Relaxed surfaces of SrCu6As4 (P-6m2)

Miller indices refer to the conventional cell with roughly a = 7.2 Å, c = 4.0 Å. A slab's termination, or an adsorbate's site, needn't be the most stable one. Unless it was free, the lattice is the bulk crystal's, which may come from another functional.

A (21-31) slab (24 As, 36 Cu and 6 Sr atoms), relaxed in r2SCAN with the first 25 atoms held:
66
Lattice="8.1883 0 0 0.7139 10.6669 0 0 0 27.1769" pbc="T T F"
Cu 3.885 3.591 11.403
Cu 1.704 7.626 11.737
As 2.742 1.293 11.806
Sr 0 0 12.327
Cu 8.15 5.36 12.667
Cu 5.056 1.716 12.911
As 7.369 2.898 12.954
As 3.846 8.053 13
Cu 5.989 9.386 12.995
As 7.941 7.888 13.23
Cu 2.885 5.734 13.259
Cu 5.808 6.415 13.421
As 4.666 4.117 13.825
Cu 3.627 10.45 13.756
Sr 1.923 2.824 14.346
Cu 1.885 8.184 14.686
Cu 6.979 4.54 14.93
As 5.056 0.21 15.018
Cu 7.198 1.543 15.013
As 1.104 5.722 14.972
As 0.962 0.045 15.249
Cu 4.808 8.558 15.277
Cu 7.732 9.239 15.44
Cu 4.836 2.607 15.774
As 6.589 6.941 15.843
As 8.277 5.63 7.948
As 3.343 2.165 8.127
Sr 5.046 4.778 8.177
Cu 1.676 3.893 8.695
As 3.919 8.177 8.712
Cu 5.537 1.7 8.775
As 7.837 2.433 8.929
Cu 1.862 6.694 9.035
Cu 4.553 10.551 8.958
Cu 7.524 0.085 9.322
Cu 1.677 1.029 9.515
As 1.685 9.087 9.686
Cu 7.799 4.675 10.129
Sr 6.954 7.81 10.103
Cu 3.9 6.72 10.628
As 5.541 0.136 10.687
Cu 6.263 2.689 10.879
As 1.944 5.135 11.034
Cu 3.747 9.55 11.061
Cu 0.909 2.796 11.197
As 5.714 5.206 11.184
Cu 3.096 0.424 16.347
Sr 3.858 5.782 16.277
Cu 0.616 7.127 16.868
As 6.972 3.125 16.979
Cu 0.935 4.298 17.21
Cu 0.583 1.544 17.326
Cu 1.672 9.369 17.276
As 2.914 2.713 17.435
As 4.063 8.909 17.614
Cu 6.742 5.437 17.875
Cu 2.583 7.307 18.505
Cu 6.498 1.402 18.64
Cu 5.039 3.595 18.554
Cu 2.446 0.438 18.724
Cu 2.797 4.767 18.896
As 0.698 5.93 19.021
Sr 6.814 8.515 18.976
As 0.836 10.646 19.159
As 4.845 5.908 19.32
As 4.34 1.543 19.542

A (21-31) slab (24 As, 36 Cu and 6 Sr atoms), relaxed in r2SCAN with the first 25 atoms held:
66
Lattice="8.1883 0 0 0.7139 10.6669 0 0 0 27.6735" pbc="T T F"
Cu 2.885 5.734 11.737
As 7.941 7.888 11.708
Cu 5.808 6.415 11.899
Cu 3.627 10.45 12.234
As 4.666 4.117 12.303
Sr 1.923 2.824 12.824
Cu 1.885 8.184 13.164
Cu 6.979 4.54 13.408
As 5.056 0.21 13.497
Cu 7.198 1.543 13.491
As 1.104 5.722 13.451
As 0.962 0.045 13.727
Cu 4.808 8.558 13.756
Cu 7.732 9.239 13.918
Cu 4.836 2.607 14.252
As 6.589 6.941 14.322
Sr 3.846 5.648 14.842
Cu 3.094 0.341 15.182
Cu 0.714 7.364 15.427
As 6.979 3.034 15.515
Cu 0.933 4.367 15.51
As 3.027 8.546 15.469
As 2.885 2.869 15.745
Cu 6.017 0.715 15.774
Cu 0.753 1.396 15.937
Cu 8.191 10.01 7.859
As 1.942 8.828 8.209
As 5.422 4.534 8.44
Sr 7.239 7.197 8.515
As 6.199 10.506 8.925
Cu 3.863 9.678 9.321
Cu 5.763 2.252 9.372
Cu 7.522 4.203 9.351
As 1.686 5.106 9.366
Cu 4.331 6.095 9.829
Cu 1.24 2.843 9.989
Cu 3.677 3.618 10.012
Cu 1.792 7.42 10.125
As 2.931 1.241 10.234
Sr 0.723 10.578 10.724
Cu 5.951 9.005 10.766
As 7.326 2.847 11.321
Cu 8.331 5.504 11.288
As 3.861 8.023 11.438
Cu 4.899 1.749 11.641
Cu 6.656 5.343 16.382
As 8.564 9.801 16.422
Sr 5.834 8.469 16.791
Cu 5.088 3.142 16.972
As 4.263 0.723 17.471
As 0.557 6.036 17.519
Cu 2.676 10.202 17.479
Cu 2.689 7.209 17.641
Cu 2.322 4.369 17.72
As 4.564 5.511 17.894
Cu 7.884 3.941 18.418
As 1.413 2.234 18.49
Cu 8.588 8.308 18.544
Cu 3.731 2.582 18.927
Sr 7.015 0.737 19.032
Cu 6.744 6.257 18.978
Cu 4.706 9.827 19.212
As 5.749 3.821 19.448
Cu 4.549 7.399 19.4
As 2.564 8.78 19.492
As 6.639 8.49 19.973

A (11-21) slab (32 As, 48 Cu and 8 Sr atoms), relaxed in r2SCAN with the first 36 atoms held:
88
Lattice="10.6908 0 0 0 12.4058 0 0 0 26.0347" pbc="T T F"
Cu 5.914 1.288 11.361
Cu 0.569 7.491 11.361
As 0.438 5.028 11.506
As 5.783 11.23 11.506
Sr 2.946 0 11.688
As 8.291 2.068 11.688
Cu 2.946 5.681 11.688
Sr 8.291 6.203 11.688
As 2.946 8.271 11.688
Cu 8.291 11.884 11.688
As 5.455 5.028 11.87
As 0.109 11.23 11.87
Cu 10.669 1.288 12.015
Cu 5.324 7.491 12.015
Cu 2.049 3.363 12.682
Cu 7.395 9.565 12.682
As 4.419 2.351 13.017
Cu 9.764 3.627 13.017
As 9.764 8.554 13.017
Cu 4.419 9.829 13.017
Cu 6.789 3.363 13.353
Cu 1.443 9.565 13.353
Cu 8.86 1.288 14.02
Cu 3.515 7.491 14.02
As 3.384 5.028 14.165
As 8.729 11.23 14.165
Sr 5.892 0 14.347
As 0.547 2.068 14.347
Cu 5.892 5.681 14.347
Sr 0.547 6.203 14.347
As 5.892 8.271 14.347
Cu 0.547 11.884 14.347
As 8.401 5.028 14.529
As 3.055 11.23 14.529
Cu 2.924 1.288 14.674
Cu 8.27 7.491 14.674
As 9.245 3.077 7.78
As 2.098 5.661 7.896
As 3.612 11.409 8.376
Cu 0.692 3.769 8.486
As 5.325 2.739 8.704
Cu 3.11 3.721 8.716
As 8.204 5.11 8.736
As 10.661 8.558 8.837
Sr 0.216 12.202 8.772
Cu 5.666 0.371 8.881
Sr 5.124 6.153 8.854
Cu 3.395 1.267 9.058
Cu 7.798 1.705 9.128
Cu 10.596 6.04 9.14
Cu 8.579 7.516 9.056
Cu 5.814 10.404 9.19
As 7.849 11.715 9.168
Cu 2.104 7.399 9.492
Cu 3.673 9.725 10.011
As 1.552 2.338 10.2
Cu 9.616 3.523 10.229
As 6.765 8.492 10.195
Cu 6.843 3.713 10.356
Cu 1.248 9.708 10.468
Cu 9.226 9.465 10.729
Cu 4.082 3.227 10.87
Cu 10.101 9.429 15.165
Cu 4.958 3.262 15.305
Cu 2.245 3.505 15.567
Cu 7.341 9.915 15.678
As 7.419 2.289 15.84
As 1.94 8.541 15.834
Cu 4.567 9.726 15.806
Cu 10.511 3.522 16.023
Cu 1.389 1.196 16.543
Cu 8.37 4.201 16.845
As 6.335 5.512 16.867
Cu 6.386 7.908 16.907
Cu 3.587 12.243 16.895
Cu 5.604 1.314 16.979
Cu 0.098 7.47 16.976
As 3.523 2.355 17.198
Cu 8.518 6.574 17.153
Sr 9.06 12.356 17.181
Sr 3.277 5.999 17.263
As 8.859 8.942 17.331
Cu 0.383 9.924 17.319
As 5.979 11.313 17.299
Cu 2.801 9.972 17.549
As 10.572 5.206 17.659
As 1.395 11.864 18.138
As 4.939 9.28 18.255

A (10-10) slab (8 As, 12 Cu and 2 Sr atoms), relaxed in r2SCAN with the first 9 atoms held:
22
Lattice="3.9684 0 0 0 7.1625 0 0 0 26.4047" pbc="T T F"
As 0 3.581 10.943
As 1.984 0 11.226
Cu 0 1.338 12.238
Cu 0 5.824 12.238
Cu 1.984 3.581 12.502
As 1.984 1.545 13.903
As 1.984 5.617 13.903
Cu 0 0 14.556
Sr 0 3.581 15.078
As 1.984 2.315 7.726
As 1.984 4.847 7.726
Cu 0 3.581 8.38
Sr 0 0 8.706
Cu 1.984 2.206 10.17
Cu 1.984 4.956 10.17
Cu 1.984 1.476 16.369
Cu 1.984 5.687 16.369
As 0 0 17.154
As 1.984 3.581 17.745
Cu 0 2.249 18.016
Cu 0 4.913 18.016
Cu 1.984 0 18.403

A (20-21) slab (20 As, 30 Cu and 5 Sr atoms), relaxed in r2SCAN with the first 17 atoms held:
55
Lattice="7.1625 0 0 3.5812 10.0731 0 0 0 26.6195" pbc="T T F"
As 2.036 2.287 11.254
As 5.127 2.287 11.254
As 3.581 7.062 11.589
Cu 7.162 6.277 12.594
As 7.162 8.8 12.587
Cu 3.581 3.448 12.99
Cu 2.231 0.77 13.195
Cu 4.931 0.77 13.195
Sr 7.162 3.127 13.402
Cu 4.92 8.002 13.608
Cu 9.405 8.002 13.608
As 2.036 5.414 13.698
As 5.127 5.414 13.698
As 7.162 0.116 14.032
As 3.581 1.854 15.031
Cu 7.162 9.403 15.037
Cu 3.581 6.575 15.434
As 7.162 2.645 7.64
As 3.581 3.499 7.82
Cu 7.162 0.365 8.126
Sr 3.581 6.634 8.469
Cu 7.162 7.524 8.634
Cu 2.218 1.626 8.746
Cu 4.945 1.626 8.746
As 5.528 9.215 8.697
As 8.797 9.215 8.697
Cu 1.574 4.074 8.98
Cu 5.588 4.074 8.98
Cu 7.162 2.597 10.093
As 7.162 5.633 10.051
Cu 3.581 0.246 10.429
Cu 5.791 7.806 10.763
Cu 8.534 7.806 10.763
Sr 3.581 9.959 11.07
Cu 2.19 4.928 11.29
Cu 4.972 4.928 11.29
Cu 2.281 3.974 15.659
Cu 4.882 3.974 15.659
Sr 7.162 6.285 15.785
Cu 1.474 1.096 15.935
Cu 5.688 1.096 15.935
As 5.094 8.502 16.34
As 9.231 8.502 16.34
As 7.162 3.126 16.4
Cu 3.581 2.397 17.454
As 3.581 4.892 17.627
Cu 3.581 10.056 17.582
Cu 5.142 6.651 17.931
Cu 9.183 6.651 17.931
Cu 5.89 4.135 18.243
Cu 8.435 4.135 18.243
As 1.548 1.695 18.546
As 5.615 1.695 18.546
Sr 7.162 9.336 18.545
As 7.162 6.099 19.115
